Relaxed surfaces of AlLiMn3O8 (R-3m)

Miller indices refer to the conventional cell with roughly a = 5.7 Å, c = 14.0 Å. A slab's termination, or an adsorbate's site, needn't be the most stable one. Unless it was free, the lattice is the bulk crystal's, which may come from another functional.

A (01-12) slab (6 Al, 6 Li, 18 Mn and 48 O atoms), relaxed in r2SCAN with the first 26 atoms held:
78
Lattice="5.7019 0 0 0 11.2767 0 0 0 24.5204" pbc="T T F"
O 1.278 1.554 11.149
O 4.424 1.554 11.149
O 1.278 7.192 11.149
O 4.424 7.192 11.149
Al 0 0.128 11.266
Mn 0 2.947 11.266
Li 2.851 2.947 11.266
Al 0 5.766 11.266
Mn 0 8.585 11.266
Li 2.851 8.585 11.266
O 1.278 4.34 11.382
O 4.424 4.34 11.382
O 1.278 9.979 11.382
O 4.424 9.979 11.382
O 0 3.12 13.169
O 0 5.632 13.179
O 0 8.758 13.169
O 0 11.271 13.179
Mn 1.425 4.389 13.27
Mn 4.276 4.389 13.27
Mn 1.425 10.027 13.27
Mn 4.276 10.027 13.27
O 2.851 0.019 13.371
O 2.851 3.145 13.361
O 2.851 5.657 13.371
O 2.851 8.783 13.361
O 1.657 4.344 7.151
O 4.044 4.344 7.151
O 1.657 9.983 7.151
O 4.044 9.983 7.151
Mn 2.851 0.018 7.347
Mn 2.851 5.656 7.347
O 1.617 1.552 7.385
O 4.085 1.552 7.385
Al 2.851 3.006 7.424
O 1.617 7.19 7.385
O 4.085 7.19 7.385
Al 2.851 8.644 7.424
Li 0 4.412 7.997
Li 0 10.051 7.997
O 2.851 0.243 9.165
Mn 1.417 1.511 9.232
Mn 4.285 1.511 9.232
O 2.851 5.881 9.166
Mn 1.417 7.149 9.232
Mn 4.285 7.149 9.232
O 0 2.801 9.341
O 2.851 2.755 9.272
O 0 8.439 9.34
O 2.851 8.393 9.272
O 0 0.247 9.361
O 0 5.885 9.361
O 1.58 4.388 15.178
O 4.122 4.388 15.178
O 1.58 10.026 15.178
O 4.122 10.026 15.178
Mn 2.851 0.153 15.263
Al 2.851 2.999 15.264
Mn 2.851 5.791 15.263
Al 2.851 8.638 15.264
O 1.586 1.568 15.356
O 4.116 1.568 15.356
O 1.586 7.206 15.356
O 4.116 7.206 15.356
Li 0 4.434 16.358
Li 0 10.073 16.358
Mn 1.375 1.587 17.143
Mn 4.327 1.587 17.143
Mn 1.375 7.226 17.143
Mn 4.327 7.226 17.143
O 2.851 0.323 17.155
O 2.851 2.796 17.161
O 2.851 5.961 17.155
O 2.851 8.435 17.161
O 0 2.78 17.316
O 0 8.418 17.316
O 0 0.398 17.391
O 0 6.037 17.391

A (11-23) slab (10 Al, 10 Li, 30 Mn and 80 O atoms), relaxed in r2SCAN:
130
Lattice="9.876 0 0 3.292 10.7855 0 0 0 26.3799" pbc="T T F"
O 0.537 0.379 7.061
O 5.192 2.698 7.662
O 10.036 2.87 7.842
O 6.406 8.137 7.781
O 4.105 0.086 7.901
O 5.744 5.421 7.923
O 10.794 6.356 7.851
O 12.153 8.369 7.855
Li 4.531 8.914 7.916
Mn 0.754 1.412 8.245
Mn 5.707 1.202 8.334
Mn 7.119 6.588 8.322
Mn 10.384 8.161 8.299
O 8.633 7.645 8.373
Al 7.735 9.191 8.449
Al 6.457 3.708 8.494
Li 9.918 4.648 8.518
Mn 2.547 6.706 8.454
O 7.213 2.076 8.756
O 7.955 4.853 8.887
O 9.604 9.951 8.876
O 2.368 2.004 9.02
O 3.253 5.004 9.057
O 4.175 7.388 9.178
O 4.988 10.308 9.168
Mn 3.238 0.462 9.54
Mn 4.885 5.739 9.591
O 4.995 1.175 10.012
O 6.564 6.597 10.049
O 10.043 1.35 10.084
O 5.824 4.187 10.172
O 11.792 6.834 10.173
O 7.416 9.629 10.194
Li 8.199 1.792 10.312
O 10.772 4.109 10.295
O 12.489 9.441 10.385
Al 1.636 2.388 10.724
Mn 7.432 5.054 10.731
Mn 9.073 10.37 10.706
Mn 2.44 5.088 10.773
Mn 4.121 10.493 10.772
Al 3.412 7.767 10.874
O 2.374 0.72 11.217
O 4.039 6.001 11.258
O 3.099 3.428 11.37
O 8.231 3.465 11.435
O 7.323 0.49 11.45
O 8.943 5.901 11.454
O 4.818 8.85 11.502
O 9.901 8.841 11.47
Li 4.934 4.305 11.994
Mn 9.87 4.347 11.951
Mn 11.561 9.715 11.973
Li 6.582 9.841 12.048
O 0.881 2.739 12.449
O 1.622 5.141 12.479
O 6.765 5.218 12.512
O 3.279 10.562 12.53
O 8.429 10.602 12.498
O 2.594 8.149 12.556
O 5.854 2.585 12.754
O 7.497 7.984 12.776
Mn 2.452 3.522 13.145
Al 6.586 0.872 13.19
Mn 7.393 3.575 13.2
Al 8.232 6.265 13.189
Mn 4.135 9.007 13.232
Mn 9.07 8.954 13.179
O 8.966 4.545 13.603
O 10.61 9.945 13.624
O 3.308 1.967 13.848
O 3.994 4.38 13.822
O 8.035 1.929 13.882
O 9.698 7.311 13.867
O 4.965 7.388 13.898
O 5.706 9.79 13.929
Li 9.881 2.692 14.332
Mn 4.903 2.815 14.405
Mn 6.593 8.182 14.427
Li 11.529 8.223 14.383
O 5.848 1.254 14.929
O 1.769 3.68 14.875
O 6.562 3.689 14.909
O 7.52 6.628 14.924
O 8.232 9.064 14.944
O 3.489 9.101 15.008
O 2.548 6.529 15.119
O 0.92 1.025 15.161
Al 3.175 4.762 15.503
Mn 2.466 2.037 15.605
Mn 4.147 7.442 15.604
Mn 9.031 7.474 15.648
Mn 7.39 2.161 15.674
Al 4.951 10.142 15.654
O 3.974 3.088 15.993
O 5.691 8.421 16.083
Li 8.265 10.737 16.066
O 9.047 2.903 16.188
O 4.671 5.696 16.203
O 10.638 8.342 16.206
O 3.128 0.394 16.293
O 9.898 5.932 16.331
O 8.176 0.569 16.367
Mn 9.933 1.282 16.839
Mn 11.578 6.79 16.786
O 1.6 2.221 17.209
O 2.413 5.141 17.198
O 3.334 7.525 17.32
O 4.219 10.525 17.358
O 6.859 2.579 17.504
O 8.508 7.675 17.492
O 9.25 10.453 17.623
Al 8.731 3.337 17.935
Mn 4.041 5.823 17.922
Li 6.545 7.882 17.86
Al 10.006 8.821 17.884
Mn 7.464 0.541 18.045
O 7.832 4.881 18.032
Mn 2.541 0.333 18.132
Mn 6.08 4.368 18.083
Mn 9.347 5.94 18.058
O 9.067 1.655 18.479
Li 2.065 3.613 18.461
O 4.31 4.16 18.523
O 5.669 6.174 18.526
O 10.72 7.107 18.455
O 6.428 9.661 18.535
O 10.064 4.391 18.595
O 11.271 9.831 18.717
O 2.759 1.366 19.315

A (02-21) slab (6 Al, 6 Li, 18 Mn and 48 O atoms, net moment 0.3 μB), relaxed in r2SCAN with the first 31 atoms held:
78
Lattice="5.7019 0 0 2.851 9.3019 0 0 0 28.8602" pbc="T T F"
Al 5.702 5.088 11.491
O 4.424 6.425 12
O 6.98 6.425 12
O 5.702 1.88 12.068
O 2.851 1.819 12.252
Mn 1.425 2.981 12.706
Mn 4.276 2.981 12.706
Li 2.851 7.632 12.706
Mn 5.702 7.632 12.706
O 5.702 4.143 13.16
O 2.851 4.082 13.344
O 4.424 8.839 13.412
O 6.98 8.839 13.412
Al 2.851 0.874 13.921
O 1.573 2.211 14.43
O 4.129 2.211 14.43
O 5.702 6.968 14.498
O 2.851 6.907 14.682
Mn 2.851 3.418 15.136
Li 5.702 3.418 15.136
Mn 4.276 8.069 15.136
Mn 7.127 8.069 15.136
O 5.702 9.23 15.59
O 1.573 4.625 15.842
O 4.129 4.625 15.842
O 2.851 9.17 15.774
Al 2.851 5.962 16.351
O 2.851 2.753 16.928
O 4.129 7.298 16.86
O 7.275 7.298 16.86
O 5.702 2.693 17.112
O 2.229 6.391 6.397
O 2.853 1.05 7.27
O 5.706 0.944 7.425
Li 5.708 8.505 7.569
Mn 2.793 6.744 7.848
Mn 1.474 2.057 7.956
Mn 4.234 2.053 7.958
O 2.857 3.241 8.242
O 5.704 3.193 8.486
O 4.118 7.938 8.492
O 7.256 7.977 8.528
Al 2.858 9.278 9.058
O 1.269 1.295 9.591
O 4.442 1.295 9.592
O 2.844 6.04 9.628
O 5.704 6.004 9.833
Li 2.85 4.115 9.946
Mn 5.704 2.542 10.302
Mn 4.301 7.164 10.271
Mn 7.103 7.17 10.28
O 2.857 8.321 10.698
O 5.7 8.277 10.855
O 1.261 3.786 10.962
O 4.442 3.785 10.96
Mn 1.444 3.822 17.598
Mn 4.27 3.845 17.604
Mn 2.83 8.503 17.618
Li 5.735 8.52 17.604
O 2.866 5.051 18.004
O 1.276 0.424 18.244
O 5.719 4.955 18.214
O 4.436 0.402 18.284
Al 5.634 1.764 18.784
O 1.26 3.018 19.239
O 4.429 3.106 19.286
O 2.903 7.852 19.379
O 5.691 7.845 19.536
Li 3.095 5.819 19.845
Mn 5.783 4.341 19.941
Mn 4.333 9.119 19.945
Mn 7.108 8.987 20.168
O 5.735 0.858 20.449
O 7.149 5.319 20.535
O 2.822 0.736 20.597
O 4.726 5.559 20.789
Al 6.103 6.675 20.877
O 7.045 7.959 21.617

A (01-15) slab (10 Al, 10 Li, 30 Mn and 80 O atoms), relaxed in r2SCAN with the first 48 atoms held:
130
Lattice="5.7019 0 0 0 18.8347 0 0 0 26.2812" pbc="T T F"
O 1.573 6.604 10.965
O 4.129 6.604 10.965
O 1.278 16.021 10.965
O 4.424 16.021 10.965
Li 0 5.293 11.453
Mn 2.851 5.293 11.453
Mn 0 14.711 11.453
Li 2.851 14.711 11.453
O 1.573 3.983 11.94
O 4.129 3.983 11.94
O 1.278 13.4 11.94
O 4.424 13.4 11.94
O 2.851 8.538 12.041
O 0 17.955 12.041
O 0 8.642 12.205
O 2.851 18.059 12.205
Al 2.851 2.742 12.653
Mn 1.425 7.451 12.653
Mn 4.276 7.451 12.653
Al 0 12.16 12.653
Mn 1.425 16.868 12.653
Mn 4.276 16.868 12.653
O 2.851 6.26 13.101
O 0 15.677 13.101
O 0 6.364 13.265
O 2.851 15.782 13.265
O 1.573 1.502 13.366
O 4.129 1.502 13.366
O 1.278 10.919 13.366
O 4.424 10.919 13.366
Li 0 0.191 13.853
Mn 2.851 0.191 13.853
Mn 0 9.609 13.853
Li 2.851 9.609 13.853
O 1.278 8.298 14.341
O 4.424 8.298 14.341
O 1.573 17.715 14.341
O 4.129 17.715 14.341
O 2.851 3.436 14.441
O 0 12.853 14.441
O 0 3.54 14.605
O 2.851 12.957 14.605
Mn 1.425 2.349 15.053
Mn 4.276 2.349 15.053
Al 0 7.058 15.053
Mn 1.425 11.766 15.053
Mn 4.276 11.766 15.053
Al 2.851 16.475 15.053
O 0.001 4.443 6.515
O 2.852 13.866 6.518
O 0 9.328 7.245
O 2.851 18.744 7.245
O 0 0.064 7.392
O 2.851 9.482 7.392
Li 2.851 1.757 7.563
Li 0 11.176 7.563
Mn 1.362 8.303 7.948
Mn 4.34 8.303 7.948
Mn 1.489 17.72 7.949
Mn 4.213 17.72 7.949
Al 0 3.618 7.973
Al 2.851 13.037 7.973
O 0 7.186 8.292
O 2.851 16.602 8.293
O 1.277 2.381 8.48
O 4.425 2.381 8.479
O 2.851 7.223 8.464
O 1.574 11.799 8.479
O 4.128 11.799 8.479
O 0 16.639 8.465
Mn 0 0.997 9.002
Mn 2.851 10.415 9.002
O 1.596 9.122 9.548
O 4.106 9.122 9.548
O 1.256 18.539 9.548
O 4.446 18.539 9.548
O 0 4.266 9.679
O 2.851 13.684 9.679
O 2.851 4.321 9.795
O 0 13.739 9.795
Al 2.851 7.827 10.249
Al 0 17.244 10.249
Mn 1.444 3.126 10.262
Mn 4.258 3.127 10.262
Mn 1.407 12.544 10.262
Mn 4.295 12.544 10.263
O 0 1.951 10.657
O 2.851 11.368 10.657
O 2.851 2.066 10.881
O 0 11.484 10.88
O 2.862 1.135 15.522
O 0.011 10.553 15.522
O 0.002 1.235 15.601
O 2.853 10.652 15.601
O 1.265 5.773 15.687
O 4.116 15.191 15.687
O 4.446 5.821 15.777
O 1.595 15.238 15.777
Li 2.872 4.629 16.123
Li 0.021 14.047 16.122
Mn 5.694 4.521 16.27
Mn 2.843 13.938 16.27
O 1.271 3.178 16.738
O 4.122 12.596 16.738
O 4.445 3.148 16.759
O 0.057 7.754 16.82
O 1.594 12.565 16.759
O 2.908 17.172 16.82
O 2.884 7.896 17.103
O 0.033 17.313 17.103
Li 3.075 0.236 17.399
Al 0.034 1.872 17.37
Mn 1.493 6.619 17.415
Li 0.224 9.654 17.399
Al 2.885 11.289 17.37
Mn 4.344 16.037 17.415
Mn 4.299 6.657 17.575
Mn 1.448 16.074 17.574
O 0.036 5.44 17.92
O 2.873 5.571 17.932
O 2.887 14.858 17.92
O 0.022 14.989 17.932
O 1.407 0.882 18.05
O 4.258 10.3 18.05
O 4.7 0.738 18.275
O 1.849 10.156 18.275
Mn 3.232 8.984 18.514
Mn 0.381 18.402 18.514
O 4.235 7.643 19.119
O 1.384 17.06 19.119
